Relaxed point defects in Ag2InGaSe4 (I-4)

Each is one defect in a periodic cell, named by the atoms that it adds and removes. Nearby atoms may have rearranged, and its site needn't be the most stable one. Unless it was free, the lattice is the bulk crystal's, which may come from another functional.

One Se vacancy (Ag12Ga6In6Se23, charge +2), relaxed in r2SCAN+rVV10:
47
Lattice="3.0243 -9.0729 -5.6871 3.0243 9.0729 -5.6871 9.0729 -3.0243 5.6871" pbc="T T T"
Ga 8.994 -0.02 -8.569
Ag 6.062 -2.949 -8.42
Se 4.469 1.302 -7.292
Se 4.457 -4.613 -7.121
Se 7.851 -1.555 -7.074
In 5.617 -0.729 -6.228
Ag 9.229 -3.538 -5.811
In 12.134 -0.068 -5.679
In 6.045 6.039 -5.695
Ag 3.075 8.916 -5.677
In 5.918 -6.104 -5.579
Ag 3.105 -2.916 -5.622
Se 10.631 -1.757 -4.382
Se 4.523 4.443 -4.27
Se 7.399 -4.451 -4.209
Se 13.483 -4.514 -4.202
Se 4.498 -7.677 -4.117
Se 4.596 -1.461 -4.023
Ga 12.017 -3.065 -2.942
Ag 2.958 -5.93 -2.839
Ga 6.046 -3 -2.837
Ag 8.905 -5.965 -2.65
Ag 2.932 0.249 -2.73
Ag 9.55 -0.319 -2.554
Ga 5.649 3.54 -2.414
Se 7.755 4.337 -1.798
Se 1.496 -1.626 -1.557
Se 7.459 -7.82 -1.485
Se 4.643 -4.441 -1.471
Se 10.662 -4.412 -1.457
Se 7.498 -1.554 -1.539
Se 10.728 1.667 -1.492
Se 10.787 -10.481 -1.418
Se 4.661 1.686 -1.358
Ag 6.58 -5.739 -0.378
Ag 12.07 -0.153 -0.149
In 9.072 -2.962 0.012
In 9.049 2.925 0.037
Ag 6.192 -0.001 0.069
Se 10.443 -7.441 1.437
Se 4.364 -1.344 1.392
Se 10.436 -1.319 1.491
Se 7.654 -4.501 1.561
Se 7.578 1.529 1.623
Ag 6.104 -2.675 2.746
Ga 9.085 -6 2.791
Ga 9.043 0.08 2.878

One Se vacancy (Ag12Ga6In6Se23, charge -2), relaxed in r2SCAN+rVV10:
47
Lattice="3.0243 -9.0729 -5.6871 3.0243 9.0729 -5.6871 9.0729 -3.0243 5.6871" pbc="T T T"
Ag 6 -3.175 -8.635
Ga 9.113 -0.075 -8.55
Ag 6.058 2.935 -8.348
Se 7.644 -1.522 -7.362
Se 4.437 -4.692 -7.146
Se 4.584 1.259 -6.938
In 6.214 -6.122 -5.822
Ag 3.057 -9.006 -5.676
In 12.051 -0.004 -5.645
Ag 9.015 -2.77 -5.502
In 6.648 0.015 -5.359
Ag 8.343 2.508 -5.048
Se 4.728 -1.679 -4.256
Se 4.7 4.443 -4.284
Se 4.747 -7.61 -4.216
Se 7.478 -4.503 -4.189
Se 13.533 -4.411 -4.169
Se 10.713 -1.474 -3.97
Ag 8.533 0.352 -3.282
Ga 6.645 3.143 -3.171
Ag 3.189 0.006 -2.891
Ga 12.031 3.027 -2.889
Ag 9.096 5.936 -2.891
Ga 5.992 -3.122 -2.838
Ag 8.971 -6.17 -2.716
Ga 12.194 -2.971 -2.715
Se 4.822 1.757 -1.751
Se 1.401 -1.573 -1.589
Se 7.496 -1.606 -1.621
Se 10.481 1.616 -1.624
Se 10.613 -10.459 -1.52
Se 10.657 -4.435 -1.506
Se 7.276 -7.663 -1.3
Se 4.71 -4.536 -1.312
Se 7.434 4.647 -1.309
Ag 6.05 0.086 -0.156
Ag 12.086 0.078 -0.153
In 2.99 -2.996 -0.063
Ag 12.044 -6.058 0.043
In 9.036 -3.008 -0.037
In 9.052 3.136 -0.011
Se 7.595 -4.746 1.313
Se 4.512 -1.406 1.397
Se 10.469 -1.419 1.46
Se 7.661 1.462 1.484
Se 10.491 -7.533 1.572
Ga 9.062 0.003 2.819

One Se vacancy (Ag12Ga6In6Se23, charge +1, atomic moments summing to 0.7 μB), relaxed in r2SCAN+rVV10:
47
Lattice="3.0243 -9.0729 -5.6871 3.0243 9.0729 -5.6871 9.0729 -3.0243 5.6871" pbc="T T T"
Ga 9.026 -0.052 -8.557
Ag 6.138 -2.999 -8.466
Ag 5.942 3.152 -8.49
Se 4.443 1.327 -7.272
Se 4.456 -4.625 -7.099
Se 7.874 -1.499 -7.055
In 5.363 -1.003 -6.409
Ag 9.199 -3.546 -5.959
In 12.112 -0.058 -5.683
Ag 3.162 -2.864 -5.569
Ag 3.066 8.934 -5.642
In 5.903 -6.126 -5.54
Se 10.602 -1.786 -4.435
Se 4.545 4.417 -4.302
Se 13.483 -4.513 -4.175
Se 7.39 -4.416 -4.233
Se 4.498 -7.683 -4.065
Se 4.63 -1.411 -3.907
Ga 12.021 -3.006 -2.941
Ga 6.033 -3.001 -2.809
Ag 8.965 -5.891 -2.725
Ag 2.931 0.238 -2.689
Ag 9.555 -0.366 -2.565
Ga 5.53 3.74 -2.256
Se 7.807 4.265 -1.863
Se 7.544 -7.788 -1.571
Se 1.47 -1.636 -1.517
Se 7.513 -1.574 -1.503
Se 10.711 1.653 -1.522
Se 10.768 -10.494 -1.411
Se 4.669 -4.487 -1.445
Se 10.684 -4.39 -1.448
Se 4.642 1.734 -1.353
Ag 6.624 -5.783 -0.364
Ag 12.032 -0.148 -0.154
In 3.038 -3.052 -0.013
In 9.09 -2.968 0.035
Ag 6.191 0.062 0.019
In 9.076 2.947 0.031
Se 4.39 -1.328 1.341
Se 10.455 -7.425 1.413
Se 10.445 -1.327 1.524
Se 7.665 -4.507 1.573
Se 7.615 1.525 1.609
Ga 9.099 -6.01 2.801
Ag 6.065 -2.684 2.757
Ga 9.046 0.069 2.907

One Se vacancy (Ag12Ga6In6Se23, charge -1, atomic moments summing to 0.7 μB), relaxed in r2SCAN+rVV10:
47
Lattice="3.0243 -9.0729 -5.6871 3.0243 9.0729 -5.6871 9.0729 -3.0243 5.6871" pbc="T T T"
Ag 6.056 -3.117 -8.597
Ag 6.094 2.959 -8.395
Se 7.667 -1.47 -7.275
Se 4.467 -4.678 -7.163
Se 4.589 1.299 -6.984
In 6.214 -6.104 -5.815
Ag 3.048 -8.999 -5.682
Ag 3.02 -3.031 -5.641
Ag 9.101 -2.857 -5.557
In 12.05 0.013 -5.637
In 6.553 0.094 -5.402
Ag 8.271 2.499 -5.075
Se 4.785 -1.647 -4.259
Se 4.714 4.43 -4.282
Se 4.746 -7.608 -4.231
Se 7.514 -4.508 -4.197
Se 13.531 -4.422 -4.186
Se 10.693 -1.484 -3.992
Ag 8.521 0.415 -3.263
Ga 6.466 3.041 -3.125
Ag 3.134 -0.033 -2.934
Ga 12.023 3.018 -2.896
Ga 6.092 -9.095 -2.838
Ga 6.051 -3.11 -2.835
Ag 8.972 -6.159 -2.684
Ga 12.181 -2.989 -2.732
Se 4.801 1.68 -1.737
Se 1.384 -1.589 -1.573
Se 7.529 -1.589 -1.628
Se 10.487 1.586 -1.63
Se 10.608 -10.444 -1.508
Se 10.676 -4.441 -1.482
Se 7.451 4.546 -1.426
Se 7.261 -7.624 -1.264
Se 4.716 -4.512 -1.324
In 3.009 -2.975 -0.063
Ag 12.064 0.045 -0.117
Ag 6.081 0.052 -0.118
In 9.031 -3.024 -0.031
In 9.058 3.093 -0.01
Se 7.568 -4.761 1.313
Se 4.491 -1.39 1.434
Se 10.453 -1.429 1.474
Se 7.648 1.467 1.504
Se 10.502 -7.514 1.56
Ag 6.098 -3.105 2.787
Ga 9.059 0.012 2.832

One Ga vacancy (Ag12Ga5In6Se24, charge -3), relaxed in r2SCAN+rVV10:
47
Lattice="3.0243 -9.0729 -5.6871 3.0243 9.0729 -5.6871 9.0729 -3.0243 5.6871" pbc="T T T"
Ag 6.052 -0.026 -11.349
Ag 6.114 -3.207 -8.736
Ga 9.071 -0.057 -8.535
Ag 6.014 3.035 -8.37
Se 4.436 -4.659 -7.164
Se 7.653 -1.487 -7.214
Se 4.422 1.377 -7.039
Ag 9.26 -3.158 -5.807
In 6.082 -6.189 -5.747
Ag 3.025 -3.006 -5.688
In 12.088 -0.006 -5.696
In 6.231 0.014 -5.622
Ag 8.976 2.82 -5.554
In 5.923 6.021 -5.638
Ag 3.095 3.252 -5.52
Se 7.417 -4.433 -4.267
Se 4.659 -1.592 -4.209
Se 10.71 -1.624 -4.191
Se 4.608 -7.64 -4.121
Se 13.513 -4.478 -4.136
Se 4.893 4.366 -4.075
Se 7.263 1.653 -4.044
Ag 9.074 -6.047 -2.962
Ag 9.032 0.09 -3.038
Ga 6.035 -3.045 -2.852
Ga 12.052 3.034 -2.853
Ga 12.145 -3.009 -2.794
Ag 3.177 0.076 -2.67
Ag 8.956 6.017 -2.654
Se 7.405 4.231 -1.667
Se 1.429 -1.587 -1.564
Se 4.696 1.864 -1.646
Se 10.678 -10.469 -1.507
Se 7.48 -7.667 -1.516
Se 10.632 -4.417 -1.507
Se 7.459 -1.588 -1.516
Se 10.668 1.618 -1.49
Se 4.652 -4.403 -1.417
Ag 5.852 0.129 -0.148
In 9.021 3.154 -0.092
In 9.033 -2.989 -0.001
Se 7.689 1.405 1.399
Se 10.47 -7.485 1.506
Se 7.624 -4.616 1.47
Se 4.444 -1.417 1.454
Se 10.5 -1.433 1.49
Ga 9.083 0.027 2.802

One Ga vacancy (Ag12Ga5In6Se24, charge -2, atomic moments summing to 0.7 μB), relaxed in r2SCAN+rVV10:
47
Lattice="3.0243 -9.0729 -5.6871 3.0243 9.0729 -5.6871 9.0729 -3.0243 5.6871" pbc="T T T"
Ag 6.057 -0.008 -11.363
Ag 6.125 -3.185 -8.655
Ga 9.061 -0.042 -8.531
Ag 6.019 3.038 -8.388
Se 4.449 -4.665 -7.165
Se 7.646 -1.462 -7.19
Se 4.415 1.392 -7.066
Ag 9.244 -3.142 -5.82
In 6.088 -6.189 -5.735
Ag 3.035 -3 -5.692
In 6.182 0.039 -5.617
Ag 8.985 2.84 -5.569
Ag 3.026 3.203 -5.581
In 5.975 5.982 -5.631
Se 7.427 -4.429 -4.275
Se 4.647 -1.574 -4.194
Se 10.712 -1.624 -4.204
Se 4.608 -7.636 -4.126
Se 13.536 -4.475 -4.141
Se 4.812 4.32 -4.118
Se 7.309 1.665 -4.032
Ag 9.067 -6.061 -2.972
Ag 9.065 0.075 -2.966
Ga 6.044 -3.038 -2.87
Ga 12.141 -3.02 -2.808
Ag 3.128 0.089 -2.661
Ag 8.961 6.027 -2.666
Se 7.402 4.248 -1.673
Se 4.698 1.838 -1.634
Se 10.68 -10.466 -1.51
Se 7.48 -7.663 -1.514
Se 10.638 -4.431 -1.523
Se 1.443 -1.616 -1.518
Se 7.469 -1.585 -1.524
Se 10.648 1.651 -1.492
Se 4.675 -4.418 -1.431
Ag 5.864 0.09 -0.152
In 8.998 3.182 -0.064
In 9.074 -9.071 -0.011
In 9.047 -3.008 -0.009
Se 7.685 1.396 1.387
Se 10.485 -7.482 1.502
Se 7.632 -4.61 1.481
Se 4.435 -1.423 1.468
Se 10.495 -1.443 1.495
Ga 9.054 -6.034 2.829
Ga 9.079 0.031 2.806

One In vacancy (Ag12Ga6In5Se24, charge -3), relaxed in r2SCAN+rVV10:
47
Lattice="3.0243 -9.0729 -5.6871 3.0243 9.0729 -5.6871 9.0729 -3.0243 5.6871" pbc="T T T"
Ag 6.05 -0.005 -11.294
Ga 9.026 -0.094 -8.491
Ag 6.257 -2.888 -8.327
Ag 5.874 2.894 -8.33
Se 4.437 -4.591 -7.169
Se 7.519 -1.062 -7.01
Se 4.554 1.131 -6.988
Ag 8.873 -2.909 -5.872
Ag 3.164 2.949 -5.832
In 6.056 -6.045 -5.706
In 12.056 0.009 -5.675
In 6.051 5.993 -5.7
Ag 3.103 -2.881 -5.5
Ag 9.002 2.856 -5.523
Se 4.945 -1.492 -4.388
Se 7.161 1.48 -4.388
Se 4.664 -7.6 -4.167
Se 7.459 -4.458 -4.203
Se 10.637 -1.61 -4.233
Se 4.608 4.483 -4.162
Se 13.489 -4.464 -4.119
Ag 3.173 -0.206 -3.023
Ag 8.934 0.163 -3.037
Ga 5.928 -3.01 -2.923
Ga 6.131 2.973 -2.933
Ag 9.095 -6.028 -2.841
Ga 12.123 -2.883 -2.778
Ga 12.105 3.004 -2.837
Ag 9.052 6.025 -2.83
Se 7.494 -1.655 -1.553
Se 4.581 1.633 -1.559
Se 10.674 -10.466 -1.484
Se 7.493 -7.663 -1.526
Se 4.64 -4.493 -1.478
Se 10.686 -4.423 -1.487
Se 1.437 -1.612 -1.501
Se 10.653 1.597 -1.507
Se 7.43 4.429 -1.453
Ag 6.068 0.018 -0.095
In 9.076 -3.012 -0.021
In 9.107 3.071 0.002
Se 4.44 -1.429 1.443
Se 10.504 -7.493 1.504
Se 7.673 -4.65 1.474
Se 10.515 -1.437 1.495
Se 7.697 1.414 1.466
Ga 9.118 0.001 2.845

One In vacancy (Ag12Ga6In5Se24, charge -2, atomic moments summing to 0.7 μB), relaxed in r2SCAN+rVV10:
47
Lattice="3.0243 -9.0729 -5.6871 3.0243 9.0729 -5.6871 9.0729 -3.0243 5.6871" pbc="T T T"
Ag 6.059 0.001 -11.305
Ga 9.026 -0.086 -8.493
Ag 5.902 2.939 -8.358
Ag 6.232 -2.927 -8.347
Se 4.431 -4.596 -7.151
Se 7.497 -1.101 -7.032
Se 4.551 1.189 -7.014
Ag 8.895 -2.903 -5.844
Ag 3.13 2.978 -5.796
In 6.057 -6.051 -5.7
In 12.074 -0.005 -5.683
In 6.059 6.014 -5.697
Ag 3.069 -2.886 -5.494
Ag 8.979 2.837 -5.521
Se 4.933 -1.492 -4.403
Se 7.13 1.468 -4.386
Se 4.66 -7.603 -4.156
Se 7.462 -4.442 -4.204
Se 10.649 -1.603 -4.212
Se 4.628 4.475 -4.168
Se 13.509 -4.478 -4.139
Ag 8.932 0.172 -3.059
Ag 3.176 -0.208 -3.017
Ga 5.957 -2.989 -2.91
Ga 6.124 2.972 -2.908
Ag 9.08 -6.034 -2.847
Ga 12.147 -2.935 -2.793
Ga 12.105 3.012 -2.832
Ag 9.067 6.021 -2.848
Se 7.511 -1.63 -1.557
Se 4.58 1.628 -1.552
Se 10.68 -10.476 -1.491
Se 7.485 -7.665 -1.511
Se 4.657 -4.478 -1.465
Se 10.687 -4.428 -1.491
Se 1.442 -1.607 -1.502
Se 10.645 1.594 -1.519
Se 7.436 4.448 -1.461
Ag 6.06 0.01 -0.087
In 9.077 -3.008 -0.016
In 9.089 3.059 0.001
Se 10.502 -7.497 1.513
Se 7.672 -4.663 1.458
Se 4.442 -1.424 1.458
Se 10.52 -1.446 1.505
Se 7.688 1.41 1.471
Ga 9.12 0.003 2.848

One interstitial Se atom (Ag12Ga6In6Se25, charge -2), loosely relaxed in r2SCAN+rVV10:
49
Lattice="3.0243 -9.0729 -5.6871 3.0243 9.0729 -5.6871 9.0729 -3.0243 5.6871" pbc="T T T"
Ag 5.836 -1.667 -8.756
Ga 9.253 -0.17 -8.46
Se 4.465 1.553 -7.267
Se 7.75 -1.478 -7.086
Ag 4.138 -2.85 -6.659
Se 3.717 -5.376 -6
In 6.052 0.073 -5.803
Ag 9.298 -3.142 -5.669
In 6.106 -6.172 -5.646
In 12.165 -0.101 -5.609
Ag 3.094 3.038 -5.547
Se 13.053 -3.831 -4.657
Se 4.651 -1.618 -4.379
Se 7.445 1.659 -4.304
Se 7.525 -4.503 -4.224
Se 10.464 -1.397 -4.09
Se 4.73 4.56 -4.13
Se 4.84 -7.813 -4.01
Ag 2.942 -5.933 -3.221
Ag 2.883 -0.114 -3.05
Ga 6.053 -3.06 -2.981
Ga 6.069 3.047 -2.888
Ga 11.917 -2.838 -2.797
Ga 11.901 2.993 -2.838
Ag 9.174 -5.953 -2.717
Ag 8.835 0.162 -2.703
Ag 8.796 5.955 -2.604
Se 4.611 -4.491 -1.679
Se 4.487 1.592 -1.7
Se 10.571 -10.608 -1.557
Se 7.586 -7.761 -1.466
Se 1.396 -1.703 -1.526
Se 7.413 -1.712 -1.511
Se 10.621 1.568 -1.409
Se 10.805 -4.412 -1.348
Se 7.52 4.113 -1.326
Ag 5.905 0.017 -0.183
Ag 6.122 -6.042 -0.143
In 3.073 -3.112 -0.089
Ag 0.232 0.077 -0.013
In 9.016 -3.101 0.06
In 9.197 2.794 0.442
Se 10.304 -7.224 1.354
Se 4.512 -1.547 1.421
Se 10.342 -1.402 1.483
Se 7.369 1.28 1.536
Se 7.483 -4.576 1.554
Se 10.724 1.983 2.455
Ga 9.054 0.163 2.994

One interstitial Se atom (Ag12Ga6In6Se25, charge -1, atomic moments summing to 0.7 μB), relaxed in r2SCAN+rVV10:
49
Lattice="3.0243 -9.0729 -5.6871 3.0243 9.0729 -5.6871 9.0729 -3.0243 5.6871" pbc="T T T"
Ag 5.87 -1.678 -8.794
Ga 9.225 -0.134 -8.454
Se 4.48 1.581 -7.281
Se 7.733 -1.444 -7.083
Ag 4.127 -2.798 -6.685
Se 3.746 -5.298 -6.091
In 6.045 0.108 -5.784
Ag 9.295 -3.127 -5.685
In 6.14 -6.171 -5.639
In 12.124 -0.084 -5.626
Ag 3.11 3.025 -5.525
Se 13.045 -3.86 -4.632
Se 4.649 -1.617 -4.386
Se 7.437 1.674 -4.275
Se 7.524 -4.482 -4.235
Se 4.803 -7.801 -4.071
Se 10.452 -1.386 -4.097
Se 4.721 4.58 -4.122
Ag 2.984 -5.951 -3.31
Se 1.705 4.934 -3.139
Ga 6.046 -3.057 -2.971
Ag 2.891 -0.135 -3.035
Ga 6.051 3.057 -2.866
Ga 11.915 -2.799 -2.795
Ga 11.926 2.969 -2.806
Ag 9.162 -5.945 -2.73
Ag 8.842 0.176 -2.686
Ag 8.807 5.949 -2.621
Se 4.603 -4.496 -1.681
Se 4.481 1.585 -1.698
Se 10.576 -10.627 -1.517
Se 7.559 -7.723 -1.474
Se 1.416 -1.722 -1.524
Se 7.413 -1.71 -1.509
Se 10.804 -4.396 -1.376
Se 10.627 1.563 -1.36
Se 7.518 4.119 -1.32
Ag 5.903 0.018 -0.181
Ag 6.1 -6.019 -0.117
In 3.095 -3.11 -0.073
Ag 0.208 0.006 -0.02
In 9 -3.12 0.051
In 9.18 2.791 0.459
Se 10.322 -7.262 1.362
Se 4.499 -1.515 1.444
Se 10.361 -1.436 1.468
Se 7.511 -4.602 1.575
Se 7.38 1.269 1.551
Ga 9.014 0.046 2.933

One interstitial Ga atom (Ag12Ga7In6Se24, charge +3), relaxed in r2SCAN+rVV10:
49
Lattice="3.0243 -9.0729 -5.6871 3.0243 9.0729 -5.6871 9.0729 -3.0243 5.6871" pbc="T T T"
Ag 6.012 -2.983 -8.648
Ga 8.811 0.002 -8.593
Ag 5.961 3.009 -8.538
Se 4.555 -4.597 -7.158
Se 7.541 -1.412 -7.197
Se 4.398 1.444 -7.175
In 6.014 5.839 -5.897
In 6.15 -6.039 -5.711
Ag 8.994 -2.951 -5.699
In 5.977 0.026 -5.702
Ag 3.154 -3.036 -5.646
Ag 3.009 3.058 -5.636
Ag 9.027 3.141 -5.592
Ag 3.092 8.866 -5.555
In 12.053 -0.019 -5.379
Se 4.565 -7.567 -4.296
Se 7.494 1.565 -4.257
Se 7.502 -4.448 -4.187
Se 13.392 -4.446 -4.204
Se 4.67 -1.577 -4.154
Se 4.661 4.469 -4.199
Se 10.572 -1.638 -4.116
Ga 9.059 -9.113 -3.024
Ga 6.096 -3.007 -2.87
Ga 6.082 2.987 -2.929
Ag 9.058 5.856 -2.877
Ag 9.126 -5.874 -2.77
Ga 12.048 -3.01 -2.79
Ag 3.099 0.004 -2.774
Ag 8.993 0.018 -2.765
Ga 12.094 3.022 -2.826
Se 10.562 -10.369 -1.557
Se 7.548 -7.813 -1.608
Se 4.689 -4.519 -1.613
Se 1.456 -1.62 -1.517
Se 4.707 1.61 -1.491
Se 10.665 1.604 -1.5
Se 7.349 4.471 -1.509
Se 10.743 -4.431 -1.379
Se 7.455 -1.625 -1.429
In 9.09 3.155 -0.2
In 9.115 -2.991 0.003
Ag 6.068 0.006 0.068
Se 10.51 -7.403 1.483
Se 7.728 -4.63 1.461
Se 4.296 -1.455 1.499
Se 10.552 -1.465 1.532
Se 7.769 1.468 1.574
Ga 9.293 0.019 2.869

One interstitial Ga atom (Ag12Ga7In6Se24, charge +2, atomic moments summing to 0.7 μB), loosely relaxed in r2SCAN+rVV10:
49
Lattice="3.0243 -9.0729 -5.6871 3.0243 9.0729 -5.6871 9.0729 -3.0243 5.6871" pbc="T T T"
Ag 6.059 -0.032 -11.336
Ag 6.184 -2.795 -8.535
Se 4.539 1.363 -7.26
Se 4.435 -4.658 -7.188
Se 7.727 -1.364 -7.093
Ag 3.088 2.817 -5.771
In 6.07 -6.069 -5.654
Ag 3.025 -3.003 -5.689
In 12.054 0.006 -5.679
Ag 9.068 3.019 -5.684
Ag 9.104 -3.077 -5.616
In 6.059 -0.001 -5.645
Se 4.62 -7.642 -4.199
Se 13.444 -4.455 -4.23
Se 7.435 -4.444 -4.182
Se 4.635 -1.603 -4.204
Se 10.687 -1.599 -4.171
Se 7.459 1.615 -4.177
Se 4.692 4.44 -4.236
Ga 6.046 -9.047 -2.86
Ag 3.066 -5.986 -2.864
Ag 9.025 -6.039 -2.818
Ga 6.039 -3.013 -2.839
Ga 12.064 -3.025 -2.824
Ag 3.036 -0.025 -2.839
Ag 9.062 -0.009 -2.847
Ga 6.036 2.963 -2.807
Se 7.428 4.484 -1.565
Se 7.462 -7.661 -1.49
Se 4.634 -4.419 -1.481
Se 10.663 -4.437 -1.494
Se 1.389 -1.6 -1.528
Se 7.455 -1.591 -1.496
Se 4.605 1.592 -1.476
Se 10.677 1.624 -1.523
Se 10.609 -10.546 -1.437
In 3.044 -2.95 -0.087
In 9.031 -3.04 -0.053
In 8.957 3.066 -0.094
Ag 6.059 -0.002 0.039
Se 10.498 -7.49 1.452
Se 7.665 -4.627 1.473
Se 10.427 -1.45 1.544
Se 4.402 -1.42 1.489
Se 7.641 1.452 1.52
Ga 11.006 1.475 1.454
Ga 9.104 -6.05 2.772
Ag 6.05 -3.013 2.766
Ga 8.931 -0.057 2.921

One interstitial In atom (Ag12Ga6In7Se24, charge +3), relaxed in r2SCAN+rVV10:
49
Lattice="3.0243 -9.0729 -5.6871 3.0243 9.0729 -5.6871 9.0729 -3.0243 5.6871" pbc="T T T"
Ag 6.102 -0.082 -11.21
Ag 6.742 -2.196 -9.297
Ag 6.076 2.98 -8.425
Se 4.307 -4.783 -7.127
Se 7.729 -1.28 -7.129
Se 4.388 1.427 -7.134
In 6.023 0.029 -5.655
Ag 9.069 2.959 -5.672
In 6.111 -6.088 -5.647
Ag 8.977 -2.956 -5.561
In 12.067 0.017 -5.605
Se 4.649 4.475 -4.402
Se 13.302 -4.541 -4.272
Se 4.708 -1.715 -4.278
Se 7.417 1.631 -4.161
Se 4.663 -7.63 -4.146
Se 7.512 -4.532 -4.15
Se 10.664 -1.598 -4.137
Ag 9.22 -6.199 -2.966
Ga 6.103 -3.071 -2.851
Ag 3.141 -0.191 -2.888
Ga 5.926 3.004 -2.883
Ga 6.151 -8.979 -2.802
Ag 9.012 -0.007 -2.807
Ga 11.999 -3.005 -2.732
Se 7.212 4.605 -1.628
Se 7.59 -7.598 -1.477
Se 4.678 -4.457 -1.492
Se 10.613 -4.483 -1.502
Se 1.404 -1.586 -1.487
Se 7.437 -1.613 -1.466
Se 4.565 1.579 -1.541
Se 10.63 1.661 -1.484
Se 10.536 -10.682 -1.323
In 8.801 3.141 -0.351
In 3.18 -2.883 -0.141
Ag 12.008 -6.039 0.015
In 8.988 -3.094 -0.034
Ag 11.877 -0.149 0.043
Ag 6.078 0.114 0.011
Se 7.65 -4.684 1.509
Se 4.486 -1.354 1.495
Se 7.916 1.349 1.45
Se 10.535 -7.532 1.554
Se 10.439 -1.609 1.604
In 10.89 1.803 1.732
Ga 9.13 -6.052 2.813
Ag 6.022 -3.07 2.77
Ga 8.94 -0.331 3.014

One interstitial In atom (Ag12Ga6In7Se24, charge +1), relaxed in r2SCAN+rVV10:
49
Lattice="3.0243 -9.0729 -5.6871 3.0243 9.0729 -5.6871 9.0729 -3.0243 5.6871" pbc="T T T"
Ag 6.046 -2.906 -8.559
Ga 8.936 0.152 -8.482
Ag 6.179 3.012 -8.228
Se 7.601 -1.315 -7.154
Se 4.499 -4.489 -7.138
Se 4.414 1.474 -7.086
Ag 8.798 2.888 -5.753
In 6.01 -5.966 -5.625
Ag 9.025 -2.851 -5.624
In 5.97 0.016 -5.642
Se 4.534 -7.529 -4.176
Se 7.489 -4.408 -4.177
Se 13.512 -4.345 -4.206
Se 4.591 -1.632 -4.221
Se 10.729 -1.529 -4.202
Se 4.626 4.534 -4.18
Se 7.336 1.599 -4.083
Ag 9.119 4.274 -3.278
Ga 6.079 -2.946 -2.877
Ag 9.19 0.121 -2.896
Ag 9.114 -5.963 -2.772
Ga 12.131 -2.939 -2.826
Ag 3.059 -0.021 -2.85
Ga 5.937 3.084 -2.781
Se 7.537 -1.494 -1.627
Se 7.438 -7.588 -1.517
Se 10.686 -4.291 -1.476
Se 1.388 -1.546 -1.491
Se 4.534 1.674 -1.458
Se 10.692 1.703 -1.459
Se 7.413 4.511 -1.464
Se 10.659 -10.278 -1.43
Se 4.677 -4.261 -1.405
Ag 6.179 0.156 -0.102
Ag 12.065 -12.001 -0.043
Ag 11.934 -6.048 -0.006
In 2.974 -2.94 0.013
In 9.06 -2.869 0.009
In 9.081 3.111 0.036
In 9.034 -8.896 0.077
Ag 12.049 0.068 0.078
Se 8.136 -5.177 0.981
Se 4.214 -1.109 1.357
Se 7.695 1.513 1.541
Se 10.667 -7.624 1.633
Se 10.494 -1.368 1.589
In 6.697 -2.112 1.806
Ga 9.253 -6.136 2.871
Ga 9.155 0.138 2.921

One interstitial In atom (Ag12Ga6In7Se24, charge +2, atomic moments summing to 0.7 μB), relaxed in r2SCAN+rVV10:
49
Lattice="3.0243 -9.0729 -5.6871 3.0243 9.0729 -5.6871 9.0729 -3.0243 5.6871" pbc="T T T"
Ag 6.062 -2.923 -8.576
Ga 8.931 0.16 -8.475
Ag 6.105 3.049 -8.352
Se 7.568 -1.291 -7.173
Se 4.531 -4.485 -7.126
Se 4.403 1.508 -7.113
In 5.963 0.06 -5.653
In 12.023 0.101 -5.657
Ag 8.914 2.88 -5.694
In 5.97 6.007 -5.713
In 6.047 -5.965 -5.626
Ag 8.968 -2.805 -5.632
Se 4.553 -7.53 -4.198
Se 7.492 -4.381 -4.164
Se 13.55 -4.356 -4.244
Se 4.622 -1.575 -4.161
Se 10.716 -1.563 -4.194
Se 4.594 4.467 -4.175
Se 7.378 1.594 -4.083
Ag 9.008 4.35 -3.257
Ga 12.187 -2.945 -2.866
Ag 9.106 -5.938 -2.794
Ga 6.057 -2.976 -2.844
Ag 3.062 0.019 -2.787
Ag 9.117 0.004 -2.847
Ga 5.939 3.036 -2.781
Se 10.734 -10.306 -1.459
Se 7.472 -7.593 -1.542
Se 10.778 -4.356 -1.524
Se 1.42 -1.597 -1.513
Se 7.467 -1.525 -1.484
Se 10.617 1.728 -1.546
Se 4.676 -4.359 -1.424
Se 4.585 1.633 -1.397
Se 7.337 4.51 -1.424
In 9.279 -2.807 -0.136
Ag 0.039 0.055 -0.059
Ag 11.986 0.121 -0.005
In 9.072 3.135 0.014
Ag 12.05 -6.017 0.061
Ag 6.106 0.091 0.101
Se 8.064 -4.888 1.056
Se 4.17 -1.24 1.403
Se 10.576 -7.566 1.532
Se 7.712 1.534 1.55
Se 10.528 -1.349 1.59
In 6.656 -2.097 1.906
Ga 9.203 -6.107 2.833
Ga 9.194 0.187 2.895

Se in place of one Ag atom (Ag11Ga6In6Se25, charge +1), relaxed in r2SCAN+rVV10:
48
Lattice="3.0243 -9.0729 -5.6871 3.0243 9.0729 -5.6871 9.0729 -3.0243 5.6871" pbc="T T T"
Se 5.515 2.506 -8.894
Ag 6.032 -3.123 -8.538
Se 7.619 -1.423 -7.255
Se 4.289 1.338 -7.162
Se 4.438 -4.64 -7.108
Ag 9.041 -3.007 -5.741
In 12.096 -0.103 -5.702
In 6.204 0.043 -5.683
In 6.096 -5.989 -5.639
Ag 2.984 3.157 -5.589
Ag 3.058 -3.056 -5.528
Se 4.748 -7.785 -4.25
Se 13.484 -4.502 -4.167
Se 7.515 -4.418 -4.153
Se 10.649 -1.63 -4.187
Se 4.735 -1.512 -4.234
Se 7.514 1.72 -4.248
Se 4.72 4.497 -4.224
Ga 11.971 -3.165 -2.893
Ag 9.078 0.082 -2.915
Ga 6.15 -9.136 -2.809
Ag 9.011 -6.084 -2.762
Ga 6.131 -2.934 -2.825
Ag 3.092 0.003 -2.842
Ga 6.055 3.045 -2.838
Ga 12.063 3.128 -2.724
Se 4.588 -4.353 -1.722
Se 10.709 -10.501 -1.5
Se 1.479 -1.577 -1.469
Se 7.558 -1.534 -1.493
Se 10.647 1.649 -1.484
Se 4.634 1.655 -1.474
Se 7.487 4.445 -1.492
Se 7.44 -7.701 -1.394
Se 10.661 -4.501 -1.395
Ag 5.979 -5.84 -0.154
In 3.139 -3.027 -0.06
In 9.089 -2.976 0.02
Ag 6.093 0.045 -0.004
In 9.02 3.012 0.019
Ag 12.045 5.982 0.008
Se 7.692 -4.64 1.451
Se 4.516 -1.439 1.481
Se 10.519 -1.413 1.522
Se 10.38 -7.479 1.556
Se 7.661 1.438 1.559
Ag 6.096 -3.058 2.83
Ga 9.098 0.012 2.865
